Relaxed structures from a DFT study of C on Si's site next to interstitial H in SiC (P63mc); 4H polytype, on the Si site with 4 C at 1.88 to 1.89 Å

They can include metastable forms, forms that only their symmetry keeps from distorting, and reference structures, such as a clean host or a free molecule. Many lattices were held, and may come from another functional. Learned potentials proposed many of the starting structures, and made any amorphous part.

A supercell with the defect (81 C, 1 H and 79 Si atoms, charge +1), relaxed in r2SCAN:
161
Lattice="-6.1558 10.6622 0 7.6948 -2.6655 -10.0772 -12.3116 -5.3311 0" pbc="T T T"
Si -6.154 -5.317 -10.06
Si -7.688 -2.665 -10.066
Si -4.607 -2.674 -10.075
Si -6.151 -0.008 -10.066
Si -3.089 -0.01 -10.059
Si -0.003 0.003 -10.074
Si 3.078 0.005 -10.075
C -3.059 -5.361 -8.214
C -7.679 -2.661 -8.164
C -4.578 -2.692 -8.174
C -1.507 -2.669 -8.212
C 1.554 -2.665 -8.199
C 4.625 -2.658 -8.198
C -9.24 0.002 -8.189
C -6.148 -0.022 -8.165
C -0.002 -0.004 -8.187
C 3.083 0.004 -8.187
C -7.683 2.647 -8.193
C -10.77 2.67 -8.189
C -4.608 2.661 -8.199
C -1.548 2.66 -8.197
C 1.54 2.666 -8.188
C -6.142 5.325 -8.198
C -3.073 5.334 -8.201
C -0.008 5.334 -8.203
C -6.144 -5.301 -8.149
C -3.098 -0.028 -8.148
Si -4.605 -6.215 -7.557
Si -3.014 -3.594 -7.604
Si 0.026 -3.559 -7.569
Si -7.709 -0.881 -7.553
Si -1.536 -0.904 -7.556
Si 1.543 -0.888 -7.561
Si 4.626 -0.876 -7.555
Si -9.234 1.779 -7.56
Si -6.143 1.763 -7.564
Si -3.082 1.76 -7.555
Si -0.003 1.775 -7.564
Si 3.083 1.779 -7.559
Si -7.674 4.421 -7.57
Si -4.605 4.437 -7.565
Si -1.542 4.438 -7.565
Si 1.53 4.445 -7.565
Si -3.065 7.112 -7.564
Si 0.002 7.11 -7.564
Si -6.118 -3.508 -7.52
Si -4.636 -0.951 -7.52
C -2.853 -3.687 -5.755
C -7.663 -6.173 -5.659
C -9.222 -3.551 -5.662
C -10.786 -0.887 -5.667
C -7.728 -0.868 -5.654
C -1.545 -0.916 -5.662
C 1.546 -0.888 -5.664
C -6.135 1.749 -5.665
C -3.098 1.721 -5.66
C -12.307 1.78 -5.667
C -9.237 1.787 -5.663
C -0.002 1.769 -5.668
C -7.649 4.396 -5.674
C -4.596 4.429 -5.668
C -1.544 4.426 -5.668
C -10.758 4.465 -5.661
C -6.095 7.093 -5.674
C -3.048 7.119 -5.667
C -6.029 -3.381 -5.541
C -4.7 -1.092 -5.541
H -3.745 -3.177 -5.396
Si -1.462 -2.693 -5.054
Si -9.174 5.274 -5.052
Si -9.228 -5.327 -5.036
Si -6.116 -5.283 -5.007
Si -7.739 -2.617 -5.007
Si -3.094 -0.062 -5.008
Si -9.266 0.017 -5.035
Si -6.212 0.005 -5.008
Si -0.002 -0.005 -5.04
Si -7.682 2.644 -5.038
Si -1.548 2.643 -5.039
Si -13.828 2.685 -5.037
Si -10.776 2.675 -5.038
Si -4.607 2.655 -5.035
Si 1.531 2.67 -5.039
Si -6.128 5.317 -5.044
Si -3.065 5.333 -5.04
Si -0.01 5.328 -5.04
Si -4.585 7.995 -5.039
C -5.053 -2.416 -4.854
C -4.701 -2.618 -3.368
C -9.238 -5.332 -3.151
C -10.785 -2.667 -3.152
C -0.008 -0.002 -3.153
C -1.546 2.664 -3.151
C -9.237 5.342 -3.167
C -6.154 5.332 -3.154
C -7.705 7.991 -3.17
C -7.724 -2.656 -3.139
C -12.318 0 -3.15
C -9.246 0.007 -3.147
C -6.178 0.02 -3.14
C -3.083 0.011 -3.143
C -13.85 2.669 -3.147
C -10.779 2.671 -3.15
C -7.702 2.675 -3.15
C -4.62 2.669 -3.148
C -12.325 5.331 -3.142
C -3.077 5.333 -3.149
C -4.618 7.996 -3.149
Si -3.099 -1.765 -2.585
Si -10.795 6.234 -2.584
Si -10.778 -4.448 -2.523
Si -7.71 -4.442 -2.514
Si -12.321 -1.777 -2.519
Si -9.261 -1.769 -2.512
Si -6.217 -1.742 -2.518
Si -13.852 0.889 -2.515
Si -10.783 0.893 -2.516
Si -7.715 0.908 -2.51
Si -4.624 0.902 -2.514
Si -1.537 0.895 -2.512
Si -15.39 3.551 -2.514
Si -12.315 3.55 -2.51
Si -9.246 3.56 -2.514
Si -6.159 3.558 -2.517
Si -3.078 3.557 -2.514
Si -7.695 6.219 -2.526
Si -4.615 6.219 -2.516
Si -6.161 8.885 -2.521
C -10.774 6.242 -0.673
C -9.253 8.879 -0.674
C -10.771 -4.455 -0.633
C -12.308 -1.782 -0.623
C -9.235 -1.778 -0.626
C -6.152 -1.777 -0.64
C -13.842 0.884 -0.613
C -10.771 0.887 -0.62
C -7.693 0.894 -0.627
C -4.616 0.895 -0.628
C -1.538 0.897 -0.614
C -15.385 3.545 -0.618
C -12.311 3.553 -0.616
C -9.245 3.552 -0.615
C -6.158 3.555 -0.623
C -3.076 3.558 -0.616
C -13.853 6.218 -0.627
C -7.695 6.216 -0.632
C -4.613 6.217 -0.617
C -6.161 8.884 -0.629
Si -10.769 -2.682 -0.013
Si -7.697 -2.67 -0.007
Si -9.224 0.002 -0.01
Si -6.152 0.009 -0.007
Si -3.08 0.001 -0.014
Si 0 -0.001 -0.001
Si -15.389 5.321 -0.003
Si -12.308 5.336 -0.015
Si -9.24 5.336 -0.015
Si -6.156 5.331 -0.001
Si -10.772 7.999 -0.013
Si -7.705 7.995 -0.021
Si -4.621 7.995 -0.001
